Relaxed structures from a DFT study of Si on Mo's site in free-standing monolayer 2H-MoSe2

They can include metastable forms and reference structures, such as a clean host or a free molecule. Learned potentials proposed many of the starting structures, and made any amorphous part.

A slab (Mo35Se72Si, charge +1, net moment 1 μB), relaxed in r2SCAN+rVV10:
108
Lattice="19.822 0 0 -9.911 17.1663 0 0 0 19" pbc="T T F"
Se 6.618 1.909 7.843
Se 9.911 1.91 7.837
Se 13.205 1.909 7.838
Se 16.513 1.913 7.847
Se -1.656 4.809 7.812
Se 1.661 4.811 7.813
Se 4.962 4.776 7.843
Se 8.262 4.77 7.843
Se 11.562 4.77 7.841
Se 14.862 4.775 7.84
Se -3.307 7.637 7.84
Se 0.001 7.638 7.847
Se 3.309 7.637 7.841
Se 6.61 7.628 7.838
Se 9.912 7.628 7.842
Se 13.213 7.629 7.837
Se -4.951 10.484 7.84
Se -1.65 10.491 7.838
Se 1.65 10.491 7.838
Se 4.951 10.483 7.84
Se 8.256 10.481 7.84
Se 11.566 10.483 7.841
Se -6.575 13.327 7.813
Se -3.296 13.348 7.848
Se 0 13.349 7.837
Se 3.295 13.346 7.844
Se 6.576 13.324 7.813
Se 9.913 13.343 7.849
Se -4.914 16.198 7.813
Se -1.642 16.212 7.84
Se 1.643 16.212 7.839
Se 4.917 16.198 7.812
Se 0.005 1.92 7.912
Se 3.312 1.912 7.854
Se -8.246 16.21 7.913
Se 8.249 16.206 7.908
Si 0.005 0.003 9.496
Mo 9.912 0.005 9.499
Mo 4.971 2.87 9.501
Mo 8.266 2.86 9.5
Mo 11.559 2.86 9.498
Mo 14.852 2.867 9.497
Mo -1.701 2.964 9.498
Mo 1.7 2.969 9.5
Mo -3.299 5.731 9.498
Mo 0.002 5.719 9.499
Mo 3.302 5.733 9.501
Mo 6.61 5.728 9.501
Mo 9.912 5.722 9.5
Mo 13.214 5.728 9.499
Mo -1.656 8.589 9.499
Mo 1.657 8.59 9.5
Mo 4.96 8.581 9.5
Mo 8.257 8.58 9.5
Mo 11.568 8.579 9.499
Mo 14.862 8.58 9.499
Mo -6.597 11.443 9.5
Mo -3.3 11.437 9.499
Mo 0 11.444 9.499
Mo 3.3 11.438 9.499
Mo 6.599 11.44 9.498
Mo 9.909 11.428 9.499
Mo -8.194 14.211 9.5
Mo 8.196 14.217 9.497
Mo -4.957 14.308 9.5
Mo -1.643 14.306 9.499
Mo 1.645 14.305 9.498
Mo 4.955 14.305 9.497
Mo -6.49 17.154 9.501
Mo -3.295 17.159 9.501
Mo 3.297 17.161 9.497
Mo 6.499 17.155 9.496
Se 0.003 1.919 11.085
Se 3.311 1.912 11.149
Se 16.512 1.912 11.146
Se 9.912 13.344 11.148
Se -8.247 16.21 11.086
Se 8.249 16.207 11.083
Se 6.618 1.909 11.159
Se 9.913 1.909 11.161
Se 13.206 1.908 11.157
Se -1.657 4.808 11.185
Se 1.66 4.812 11.188
Se 4.962 4.777 11.16
Se 8.263 4.77 11.158
Se 11.563 4.769 11.157
Se 14.862 4.774 11.156
Se -3.307 7.636 11.158
Se 0 7.638 11.152
Se 3.308 7.638 11.16
Se 6.61 7.629 11.162
Se 9.912 7.628 11.157
Se 13.214 7.628 11.161
Se -4.951 10.483 11.159
Se -1.65 10.491 11.161
Se 1.65 10.492 11.16
Se 4.951 10.484 11.158
Se 8.255 10.482 11.159
Se 11.566 10.483 11.157
Se -6.575 13.327 11.186
Se -3.296 13.347 11.152
Se 0.001 13.349 11.16
Se 3.296 13.347 11.151
Se 6.576 13.326 11.182
Se -4.913 16.197 11.188
Se -1.641 16.212 11.159
Se 1.645 16.212 11.157
Se 4.918 16.198 11.181

A slab (Mo35Se72Si, charge +1, net moment 3 μB), relaxed in r2SCAN+rVV10:
108
Lattice="19.822 0 0 -9.911 17.1663 0 0 0 19" pbc="T T F"
Se 6.616 1.909 7.844
Se 9.91 1.91 7.839
Se 13.206 1.91 7.839
Se 16.512 1.912 7.846
Se -1.658 4.807 7.814
Se 1.659 4.806 7.817
Se 4.962 4.773 7.844
Se 8.26 4.769 7.845
Se 11.56 4.77 7.843
Se 14.86 4.776 7.84
Se -3.308 7.636 7.842
Se 0.001 7.637 7.848
Se 3.308 7.634 7.844
Se 6.609 7.627 7.841
Se 9.911 7.627 7.844
Se 13.212 7.629 7.839
Se -4.952 10.484 7.843
Se -1.651 10.491 7.84
Se 1.651 10.49 7.84
Se 4.952 10.482 7.842
Se 8.257 10.481 7.843
Se 11.566 10.482 7.842
Se -6.577 13.326 7.816
Se -3.298 13.348 7.849
Se -0.001 13.349 7.84
Se 3.297 13.346 7.846
Se 6.577 13.325 7.812
Se 9.912 13.344 7.848
Se -4.918 16.199 7.816
Se -1.645 16.213 7.843
Se 1.643 16.213 7.84
Se 4.917 16.198 7.81
Se 0.001 1.918 7.912
Se 3.311 1.91 7.852
Se -8.243 16.204 7.911
Se 8.251 16.206 7.907
Mo 9.911 0.005 9.5
Mo 4.97 2.868 9.504
Mo 8.264 2.859 9.502
Mo 11.558 2.86 9.499
Mo 14.852 2.87 9.497
Mo -1.7 2.961 9.499
Mo 1.699 2.959 9.502
Mo -3.301 5.73 9.499
Mo 0 5.719 9.501
Mo 3.301 5.728 9.503
Mo 6.608 5.726 9.503
Mo 9.911 5.722 9.502
Mo 13.213 5.727 9.5
Mo -1.656 8.588 9.501
Mo 1.656 8.588 9.502
Mo 4.96 8.58 9.502
Mo 8.255 8.579 9.502
Mo 11.566 8.58 9.501
Mo 14.861 8.58 9.501
Mo -6.6 11.443 9.502
Mo -3.301 11.438 9.501
Mo 0 11.444 9.501
Mo 3.301 11.438 9.5
Mo 6.6 11.443 9.5
Mo 9.911 11.429 9.501
Mo -8.196 14.212 9.501
Mo 8.197 14.214 9.498
Mo -4.958 14.307 9.502
Mo -1.645 14.306 9.501
Mo 1.645 14.306 9.499
Mo 4.958 14.306 9.497
Si -9.907 17.164 9.497
Mo -6.495 17.157 9.504
Mo -3.298 17.16 9.503
Mo 3.298 17.161 9.497
Mo 6.497 17.157 9.494
Se -0.001 1.918 11.089
Se 16.511 1.909 11.148
Se -8.246 16.204 11.09
Se 8.25 16.208 11.084
Se 3.309 1.91 11.155
Se 6.617 1.908 11.162
Se 9.913 1.909 11.162
Se 13.207 1.909 11.156
Se -1.659 4.807 11.186
Se 1.658 4.806 11.187
Se 4.961 4.774 11.163
Se 8.262 4.769 11.16
Se 11.562 4.769 11.158
Se 14.861 4.774 11.158
Se -3.308 7.635 11.159
Se 0 7.636 11.154
Se 3.308 7.635 11.161
Se 6.609 7.628 11.164
Se 9.911 7.627 11.159
Se 13.213 7.628 11.162
Se -4.952 10.483 11.16
Se -1.65 10.491 11.162
Se 1.651 10.491 11.162
Se 4.953 10.484 11.16
Se 8.256 10.483 11.16
Se 11.565 10.483 11.16
Se -6.577 13.326 11.188
Se -3.297 13.347 11.154
Se 3.298 13.348 11.152
Se 6.577 13.328 11.184
Se 9.909 13.345 11.152
Se 0.001 13.35 11.161
Se -4.918 16.198 11.19
Se -1.643 16.213 11.16
Se 1.646 16.213 11.157
Se 4.92 16.2 11.182

A slab (Mo35Se72Si, charge +1, net moment 1 μB), relaxed in r2SCAN+rVV10:
108
Lattice="19.822 0 0 -9.911 17.1663 0 0 0 19" pbc="T T F"
Se -0.01 2.129 7.625
Se -1.686 4.86 7.724
Se 1.681 4.891 7.706
Se 3.319 1.844 7.793
Se 6.616 1.891 7.828
Se 9.909 1.9 7.835
Se 13.197 1.894 7.839
Se 16.477 1.872 7.815
Se 4.97 4.775 7.8
Se 8.263 4.765 7.834
Se 11.554 4.766 7.836
Se 14.845 4.774 7.814
Se 6.618 7.64 7.84
Se 13.203 7.638 7.844
Se -3.322 7.661 7.817
Se -0.001 7.682 7.796
Se 3.323 7.665 7.817
Se -1.657 10.514 7.841
Se 1.662 10.517 7.839
Se 9.91 7.633 7.852
Se -4.968 10.502 7.862
Se 4.975 10.511 7.861
Se 8.268 10.496 7.89
Se 11.557 10.493 7.891
Se -3.316 13.349 7.877
Se 9.915 13.345 7.944
Se -6.646 13.357 7.922
Se 0.005 13.359 7.853
Se 3.327 13.36 7.878
Se 6.661 13.381 7.925
Se -4.933 16.167 7.858
Se -1.65 16.205 7.854
Se 1.655 16.208 7.856
Se 4.957 16.192 7.874
Se -8.3 16.273 8.092
Se 8.364 16.34 8.094
Mo -1.692 2.954 9.35
Mo 1.637 2.97 9.293
Mo 0.002 5.738 9.41
Mo 3.304 5.728 9.447
Mo 9.911 0.004 9.506
Mo 4.949 2.867 9.453
Mo 8.256 2.853 9.491
Mo 11.554 2.858 9.497
Mo 14.851 2.869 9.478
Mo -3.306 5.738 9.453
Mo 6.6 5.72 9.482
Mo 9.908 5.717 9.498
Mo 13.211 5.722 9.489
Mo -1.655 8.592 9.476
Mo 1.656 8.595 9.474
Mo 4.962 8.586 9.499
Mo 8.258 8.569 9.52
Mo 11.561 8.569 9.522
Mo 14.864 8.582 9.502
Mo -3.305 11.436 9.52
Mo 0.003 11.448 9.504
Mo 3.31 11.442 9.518
Mo 6.608 11.439 9.547
Mo -1.646 14.302 9.519
Mo 1.652 14.305 9.52
Mo -3.305 17.16 9.511
Mo 3.3 17.164 9.519
Mo 16.433 0 9.577
Mo 9.912 11.419 9.576
Mo 13.223 11.426 9.551
Mo 11.55 14.223 9.648
Mo -4.955 14.299 9.556
Mo 4.967 14.31 9.557
Mo 8.294 14.253 9.645
Mo -6.494 17.127 9.56
Si 9.929 16.563 9.919
Se -0.006 1.745 10.785
Se 3.237 1.947 11.067
Se 6.585 1.927 11.142
Se 16.549 1.973 11.115
Se 1.619 4.747 11.071
Se -1.627 4.768 11.083
Se 4.937 4.764 11.121
Se 8.248 4.763 11.146
Se 14.875 4.778 11.13
Se -3.292 7.618 11.138
Se 0.002 7.614 11.109
Se 3.294 7.615 11.129
Se 9.904 1.913 11.16
Se 13.213 1.924 11.157
Se 11.562 4.766 11.152
Se 6.596 7.609 11.161
Se 9.908 7.606 11.174
Se 13.223 7.611 11.164
Se 8.244 10.448 11.205
Se 11.578 10.445 11.208
Se -4.937 10.461 11.187
Se -1.641 10.475 11.16
Se 1.648 10.477 11.159
Se 4.944 10.47 11.182
Se -6.569 13.294 11.247
Se -3.282 13.333 11.188
Se 0.004 13.345 11.175
Se 3.293 13.34 11.186
Se 6.588 13.314 11.241
Se -4.881 16.196 11.228
Se -1.641 16.218 11.168
Se 1.64 16.218 11.172
Se 4.897 16.21 11.229
Se 9.911 13.265 11.303
Se -8.093 16.149 11.369
Se 8.131 16.172 11.375

A slab (Mo35Se72Si, charge +1, net moment 1 μB), relaxed in HSE06:
108
Lattice="19.6876 0 0 -9.8438 17.05 0 0 0 19" pbc="T T F"
Se 0.01 2.114 7.649
Se 1.673 4.823 7.726
Se -1.671 4.861 7.706
Se 16.384 1.829 7.8
Se 3.33 1.861 7.824
Se 6.584 1.882 7.841
Se 9.847 1.888 7.836
Se 13.116 1.878 7.83
Se 4.945 4.743 7.818
Se 8.213 4.734 7.838
Se 11.481 4.734 7.834
Se 14.752 4.746 7.801
Se -3.3 7.614 7.818
Se 0.002 7.627 7.801
Se 3.299 7.608 7.819
Se 6.575 7.586 7.844
Se 13.116 7.589 7.84
Se -1.65 10.444 7.839
Se 1.645 10.441 7.84
Se 9.845 7.581 7.852
Se -4.939 10.439 7.859
Se 4.933 10.429 7.861
Se 8.209 10.421 7.889
Se 11.477 10.424 7.886
Se -6.612 13.288 7.917
Se -3.304 13.269 7.877
Se -0.004 13.267 7.853
Se 3.293 13.257 7.876
Se 6.597 13.262 7.916
Se 9.84 13.251 7.939
Se -4.921 16.084 7.871
Se -1.643 16.098 7.856
Se 1.637 16.094 7.854
Se 4.897 16.057 7.855
Se -8.302 16.228 8.087
Se 8.24 16.153 8.085
Mo -1.63 2.959 9.295
Mo 1.693 2.941 9.359
Mo 14.768 2.854 9.448
Mo -3.281 5.692 9.443
Mo -0.003 5.696 9.41
Mo 3.282 5.698 9.45
Mo 9.844 0.004 9.499
Mo 8.214 2.838 9.491
Mo 11.487 2.835 9.485
Mo 4.944 2.852 9.476
Mo 6.567 5.685 9.483
Mo 9.848 5.679 9.492
Mo 13.132 5.683 9.476
Mo -1.644 8.536 9.469
Mo 1.645 8.533 9.471
Mo 4.925 8.523 9.495
Mo 8.205 8.511 9.514
Mo 11.486 8.511 9.512
Mo 14.759 8.529 9.492
Mo 6.553 11.348 9.541
Mo -3.287 11.364 9.51
Mo -0.003 11.37 9.497
Mo 3.282 11.357 9.512
Mo 13.126 11.362 9.537
Mo -4.933 14.215 9.547
Mo -1.641 14.208 9.512
Mo 1.635 14.204 9.511
Mo 4.921 14.202 9.547
Mo -3.275 17.047 9.512
Mo 3.281 17.04 9.504
Mo 3.373 -0.001 9.571
Mo 9.844 11.341 9.564
Mo 8.212 14.119 9.633
Mo 11.455 14.151 9.628
Mo 6.446 17.008 9.553
Si 9.825 16.467 9.898
Se 0.008 1.732 10.773
Se 6.57 1.91 11.146
Se 9.853 1.9 11.146
Se 13.145 1.913 11.128
Se 16.464 1.933 11.055
Se 3.261 1.959 11.109
Se -1.61 4.717 11.068
Se 1.618 4.741 11.081
Se 4.916 4.749 11.12
Se 8.206 4.735 11.139
Se 11.496 4.732 11.133
Se 14.783 4.735 11.11
Se -3.273 7.566 11.118
Se -0.001 7.563 11.097
Se 3.272 7.567 11.125
Se 13.136 7.559 11.147
Se -1.637 10.407 11.145
Se 1.63 10.404 11.146
Se 6.556 7.561 11.151
Se 9.848 7.556 11.159
Se -4.911 10.401 11.167
Se 4.903 10.39 11.171
Se 8.189 10.376 11.191
Se 11.501 10.378 11.189
Se -6.543 13.223 11.223
Se -3.271 13.25 11.17
Se 3.26 13.242 11.172
Se 6.524 13.203 11.23
Se -0.004 13.254 11.16
Se -4.86 16.098 11.216
Se -1.627 16.106 11.158
Se 1.629 16.106 11.154
Se 4.844 16.085 11.215
Se 9.845 13.177 11.279
Se 8.035 16.035 11.345
Se -8.072 16.058 11.351

A slab (Mo35Se72Si, charge +1, net moment 1 μB), relaxed in HSE06:
108
Lattice="19.6876 0 0 -9.8438 17.05 0 0 0 19" pbc="T T F"
Se 6.575 1.896 7.849
Se 9.845 1.896 7.845
Se 13.114 1.895 7.848
Se 4.929 4.746 7.849
Se 8.206 4.738 7.849
Se 11.484 4.738 7.849
Se 14.761 4.744 7.849
Se -1.646 4.778 7.819
Se 1.649 4.781 7.818
Se -3.285 7.586 7.848
Se 3.286 7.587 7.847
Se 6.565 7.577 7.845
Se 9.845 7.576 7.85
Se 13.124 7.577 7.844
Se -4.917 10.412 7.848
Se -1.639 10.42 7.845
Se 1.638 10.421 7.846
Se 4.916 10.412 7.848
Se 8.198 10.409 7.847
Se 11.489 10.411 7.849
Se -6.529 13.235 7.819
Se 6.529 13.233 7.82
Se 0 13.258 7.846
Se -4.879 16.088 7.818
Se -1.63 16.102 7.847
Se 1.632 16.102 7.848
Se 4.881 16.088 7.82
Se 0.003 1.908 7.923
Se 3.292 1.901 7.861
Se 16.398 1.901 7.86
Se 0 7.586 7.855
Se 9.846 13.25 7.859
Se -3.274 13.257 7.855
Se 3.273 13.256 7.854
Se -8.189 16.097 7.921
Se 8.189 16.094 7.92
Si 0.002 0.001 9.499
Mo 9.844 0.005 9.5
Mo 8.21 2.841 9.5
Mo 11.48 2.84 9.5
Mo 14.747 2.85 9.5
Mo -1.691 2.949 9.501
Mo 4.941 2.853 9.5
Mo 1.69 2.952 9.5
Mo -3.276 5.694 9.5
Mo 0.002 5.68 9.5
Mo 3.28 5.696 9.5
Mo 6.566 5.69 9.5
Mo 9.845 5.684 9.5
Mo 13.124 5.69 9.5
Mo -1.645 8.532 9.5
Mo 1.645 8.532 9.5
Mo 4.926 8.523 9.5
Mo 8.2 8.521 9.5
Mo 11.49 8.521 9.5
Mo 14.761 8.522 9.5
Mo 9.841 11.346 9.5
Mo -6.551 11.365 9.5
Mo -3.278 11.359 9.5
Mo -0.001 11.366 9.5
Mo 3.277 11.36 9.5
Mo 6.552 11.362 9.5
Mo -8.135 14.111 9.5
Mo 8.135 14.115 9.499
Mo -4.924 14.211 9.5
Mo -1.632 14.209 9.5
Mo 1.633 14.208 9.5
Mo 4.921 14.208 9.5
Mo -6.442 17.038 9.5
Mo -3.271 17.042 9.5
Mo 3.272 17.043 9.5
Mo 6.448 17.037 9.5
Se 0.003 1.909 11.079
Se 3.293 1.901 11.139
Se 16.398 1.901 11.141
Se 0 7.586 11.145
Se 9.845 13.25 11.14
Se -3.274 13.257 11.145
Se 3.273 13.256 11.146
Se -8.19 16.098 11.077
Se 8.191 16.095 11.077
Se 6.575 1.896 11.151
Se 9.845 1.896 11.155
Se 13.114 1.895 11.153
Se 4.929 4.746 11.152
Se 8.207 4.738 11.151
Se 11.484 4.738 11.15
Se 14.76 4.744 11.151
Se -1.646 4.779 11.182
Se 1.65 4.781 11.182
Se -3.285 7.586 11.152
Se 3.286 7.587 11.153
Se 6.565 7.577 11.155
Se 9.845 7.576 11.15
Se 13.124 7.577 11.155
Se -4.917 10.412 11.152
Se -1.639 10.42 11.154
Se 1.638 10.421 11.154
Se 4.917 10.412 11.152
Se 8.198 10.41 11.152
Se 11.489 10.411 11.151
Se -6.529 13.235 11.181
Se 6.53 13.233 11.18
Se 0 13.258 11.154
Se -4.879 16.088 11.182
Se -1.63 16.102 11.153
Se 1.631 16.102 11.152
Se 4.881 16.088 11.18

A slab (Mo35Se72Si, charge +1, net moment 3 μB), relaxed in HSE06:
108
Lattice="19.6876 0 0 -9.8438 17.05 0 0 0 19" pbc="T T F"
Se 6.573 1.895 7.849
Se 9.844 1.896 7.845
Se 13.115 1.895 7.848
Se 4.929 4.744 7.849
Se 11.483 4.737 7.849
Se 14.76 4.744 7.848
Se -1.647 4.777 7.82
Se 1.649 4.777 7.82
Se -3.285 7.585 7.848
Se 3.286 7.585 7.848
Se 6.565 7.576 7.845
Se 9.844 7.575 7.85
Se 13.124 7.577 7.845
Se -4.917 10.412 7.848
Se -1.638 10.42 7.846
Se 1.639 10.42 7.846
Se 4.918 10.411 7.848
Se 8.2 10.409 7.848
Se 11.489 10.41 7.849
Se -6.53 13.234 7.82
Se 6.53 13.233 7.819
Se 0 13.259 7.846
Se -4.882 16.088 7.82
Se -1.632 16.102 7.848
Se 1.632 16.102 7.847
Se 4.882 16.088 7.818
Se 0 1.909 7.922
Se 3.292 1.899 7.859
Se 16.398 1.9 7.858
Se 8.206 4.737 7.85
Se 0.001 7.586 7.855
Se 9.844 13.249 7.858
Se -3.274 13.257 7.855
Se 3.274 13.256 7.854
Se -8.188 16.094 7.921
Se 8.19 16.093 7.919
Si 0.001 -0.001 9.499
Mo 9.844 0.005 9.5
Mo 8.21 2.84 9.501
Mo 11.479 2.84 9.5
Mo -1.689 2.948 9.501
Mo 1.69 2.947 9.501
Mo 4.94 2.852 9.501
Mo 14.748 2.851 9.5
Mo -3.278 5.693 9.5
Mo 0.001 5.681 9.5
Mo 3.279 5.693 9.501
Mo 6.565 5.689 9.501
Mo 9.844 5.683 9.5
Mo 13.124 5.689 9.5
Mo -1.644 8.531 9.5
Mo 1.645 8.531 9.5
Mo 4.927 8.522 9.501
Mo 8.199 8.521 9.5
Mo 11.489 8.521 9.5
Mo 14.762 8.522 9.5
Mo 9.844 11.346 9.5
Mo -6.552 11.364 9.5
Mo -3.278 11.359 9.5
Mo 0 11.366 9.5
Mo 3.278 11.36 9.5
Mo 6.553 11.363 9.5
Mo -8.136 14.112 9.5
Mo 8.136 14.112 9.499
Mo -4.923 14.209 9.501
Mo -1.633 14.209 9.5
Mo 1.634 14.208 9.5
Mo 4.924 14.209 9.499
Mo -6.445 17.039 9.501
Mo -3.274 17.042 9.501
Mo 3.274 17.042 9.499
Mo 6.446 17.039 9.498
Se 0 1.911 11.08
Se 3.291 1.899 11.143
Se 16.397 1.899 11.141
Se 0.001 7.586 11.146
Se 9.843 13.25 11.142
Se -3.274 13.256 11.146
Se 3.274 13.257 11.145
Se -8.189 16.095 11.079
Se 8.19 16.095 11.077
Se 6.574 1.895 11.153
Se 9.845 1.896 11.155
Se 13.115 1.895 11.151
Se 4.929 4.744 11.153
Se 8.206 4.737 11.151
Se 11.483 4.737 11.15
Se 14.76 4.744 11.152
Se -1.648 4.778 11.181
Se 1.649 4.777 11.181
Se -3.285 7.585 11.152
Se 3.286 7.585 11.153
Se 6.565 7.577 11.156
Se 9.845 7.575 11.151
Se 13.124 7.576 11.155
Se -4.917 10.411 11.152
Se -1.638 10.42 11.154
Se 1.639 10.42 11.154
Se 4.918 10.412 11.152
Se 8.199 10.409 11.152
Se 11.489 10.41 11.152
Se -6.53 13.233 11.181
Se 6.531 13.234 11.18
Se 0.001 13.259 11.154
Se -4.882 16.088 11.182
Se -1.631 16.102 11.153
Se 1.632 16.102 11.152
Se 4.883 16.088 11.179

A slab (Mo35Se72Si, charge +1, net moment 1 μB), relaxed in HSE06:
108
Lattice="19.6876 0 0 -9.8438 17.05 0 0 0 19" pbc="T T F"
Se 6.574 1.895 7.849
Se 9.845 1.896 7.845
Se 13.114 1.894 7.848
Se 4.929 4.745 7.848
Se 8.206 4.737 7.849
Se 11.483 4.737 7.849
Se 14.761 4.743 7.849
Se -1.646 4.777 7.819
Se 1.649 4.78 7.819
Se -3.285 7.585 7.847
Se 3.286 7.586 7.847
Se 6.565 7.577 7.845
Se 9.845 7.575 7.849
Se 13.124 7.576 7.844
Se -4.917 10.411 7.847
Se -1.639 10.42 7.845
Se 1.638 10.42 7.846
Se 4.916 10.411 7.847
Se 8.198 10.409 7.847
Se 11.489 10.41 7.849
Se -6.529 13.234 7.819
Se 6.529 13.232 7.82
Se 0 13.258 7.846
Se -4.879 16.087 7.818
Se -1.631 16.101 7.847
Se 1.631 16.101 7.848
Se 4.881 16.087 7.82
Se 0.003 1.907 7.923
Se 3.292 1.901 7.86
Se 16.397 1.901 7.86
Se 0 7.585 7.855
Se 9.845 13.249 7.859
Se -3.274 13.257 7.855
Se 3.273 13.256 7.854
Se -8.19 16.097 7.921
Se 8.189 16.094 7.921
Si 0.001 0.001 9.5
Mo 9.844 0.004 9.5
Mo 8.21 2.84 9.5
Mo 11.48 2.84 9.5
Mo 14.747 2.849 9.501
Mo -1.691 2.949 9.501
Mo 4.941 2.852 9.5
Mo 1.69 2.952 9.501
Mo -3.276 5.693 9.5
Mo 0.001 5.68 9.5
Mo 3.279 5.695 9.5
Mo 6.565 5.689 9.5
Mo 9.845 5.683 9.5
Mo 13.124 5.689 9.5
Mo -1.645 8.531 9.5
Mo 1.645 8.531 9.5
Mo 4.926 8.522 9.5
Mo 8.2 8.521 9.5
Mo 11.49 8.52 9.5
Mo 14.761 8.522 9.5
Mo 9.841 11.345 9.5
Mo -6.551 11.365 9.5
Mo -3.278 11.359 9.5
Mo -0.001 11.366 9.5
Mo 3.277 11.359 9.5
Mo 6.552 11.362 9.5
Mo -8.135 14.11 9.5
Mo 8.135 14.115 9.5
Mo -4.924 14.21 9.5
Mo -1.633 14.208 9.5
Mo 1.633 14.207 9.5
Mo 4.921 14.207 9.5
Mo -6.442 17.037 9.5
Mo -3.272 17.041 9.5
Mo 3.272 17.042 9.5
Mo 6.448 17.036 9.5
Se 0.003 1.909 11.079
Se 3.293 1.9 11.14
Se 16.397 1.9 11.141
Se 0 7.586 11.145
Se 9.845 13.249 11.141
Se -3.274 13.256 11.145
Se 3.273 13.256 11.146
Se -8.19 16.098 11.077
Se 8.19 16.094 11.078
Se 6.575 1.895 11.151
Se 9.845 1.896 11.155
Se 13.114 1.894 11.153
Se 4.929 4.745 11.151
Se 8.206 4.737 11.151
Se 11.483 4.737 11.15
Se 14.76 4.744 11.151
Se -1.647 4.778 11.182
Se 1.649 4.78 11.182
Se -3.285 7.585 11.152
Se 3.286 7.587 11.153
Se 6.565 7.577 11.155
Se 9.845 7.575 11.15
Se 13.124 7.576 11.155
Se -4.917 10.411 11.152
Se -1.639 10.42 11.154
Se 1.638 10.42 11.154
Se 4.916 10.411 11.152
Se 8.198 10.409 11.152
Se 11.489 10.41 11.151
Se -6.529 13.234 11.181
Se 6.529 13.233 11.18
Se 0 13.258 11.154
Se -4.88 16.087 11.182
Se -1.631 16.101 11.153
Se 1.631 16.101 11.152
Se 4.881 16.087 11.18

A slab (Mo35Se72Si, net moment 2 μB), relaxed in HSE06:
108
Lattice="19.6876 0 0 -9.8438 17.05 0 0 0 19" pbc="T T F"
Se 0 2.104 7.654
Se 3.309 1.848 7.838
Se 16.378 1.848 7.837
Se 4.933 4.743 7.835
Se 14.754 4.743 7.834
Se -1.666 4.837 7.752
Se 1.666 4.837 7.752
Se -3.297 7.612 7.841
Se 0 7.631 7.821
Se 3.296 7.612 7.841
Se 6.573 1.878 7.858
Se 9.844 1.887 7.858
Se 13.114 1.878 7.857
Se 8.207 4.732 7.857
Se 11.48 4.732 7.857
Se 6.57 7.585 7.864
Se 9.843 7.58 7.873
Se 13.117 7.585 7.864
Se -4.933 10.433 7.88
Se -1.647 10.443 7.861
Se 1.646 10.443 7.861
Se 4.933 10.433 7.88
Se 8.207 10.422 7.907
Se 11.48 10.422 7.907
Se -6.595 13.271 7.929
Se -3.296 13.263 7.896
Se 0 13.267 7.873
Se 3.296 13.263 7.896
Se 6.595 13.271 7.929
Se -4.909 16.071 7.88
Se -1.639 16.094 7.873
Se 1.638 16.094 7.873
Se 4.908 16.07 7.88
Se 9.844 13.25 7.956
Se -8.268 16.181 8.099
Se 8.27 16.182 8.102
Mo -1.654 2.94 9.352
Mo 1.654 2.94 9.352
Mo 0 5.711 9.432
Mo 9.844 0 9.518
Mo 4.928 2.85 9.485
Mo 8.205 2.835 9.508
Mo 11.482 2.835 9.508
Mo 14.759 2.85 9.484
Mo -3.282 5.704 9.471
Mo 3.281 5.704 9.472
Mo 6.56 5.682 9.501
Mo 9.844 5.677 9.511
Mo 13.127 5.682 9.5
Mo -4.924 8.527 9.514
Mo -1.643 8.538 9.492
Mo 1.643 8.538 9.492
Mo 4.924 8.527 9.514
Mo 8.201 8.511 9.532
Mo 11.486 8.511 9.532
Mo -3.282 11.361 9.53
Mo 0 11.372 9.517
Mo 3.281 11.361 9.53
Mo -1.637 14.206 9.531
Mo 1.636 14.206 9.531
Mo -3.273 17.038 9.527
Mo 3.273 17.038 9.527
Mo 9.843 11.339 9.58
Mo -6.554 11.355 9.557
Mo 6.554 11.355 9.557
Mo 8.208 14.128 9.639
Mo 11.479 14.128 9.639
Mo -4.924 14.205 9.565
Mo 4.924 14.205 9.565
Mo -6.453 17.026 9.581
Mo 6.453 17.026 9.58
Si 9.846 16.495 9.871
Se 0 1.73 10.798
Se 3.234 1.949 11.101
Se 16.453 1.948 11.1
Se -1.614 4.734 11.09
Se 1.614 4.734 11.091
Se 4.908 4.741 11.136
Se 14.78 4.741 11.135
Se -3.271 7.572 11.145
Se 0 7.57 11.123
Se 3.27 7.572 11.145
Se 6.554 1.907 11.155
Se 9.844 1.898 11.163
Se 13.133 1.907 11.155
Se 8.198 4.731 11.155
Se 11.49 4.731 11.155
Se 6.552 7.559 11.167
Se 9.844 7.556 11.176
Se 13.135 7.559 11.167
Se -4.907 10.397 11.187
Se -1.633 10.409 11.166
Se 1.633 10.409 11.166
Se 4.906 10.397 11.188
Se 8.188 10.379 11.205
Se 11.499 10.379 11.205
Se -6.53 13.213 11.244
Se -3.265 13.247 11.189
Se 3.265 13.247 11.189
Se 6.53 13.213 11.244
Se 0 13.255 11.179
Se -4.852 16.09 11.236
Se -1.627 16.104 11.176
Se 1.627 16.104 11.175
Se 4.853 16.09 11.235
Se 9.844 13.183 11.284
Se -8.068 16.044 11.346
Se 8.071 16.046 11.343
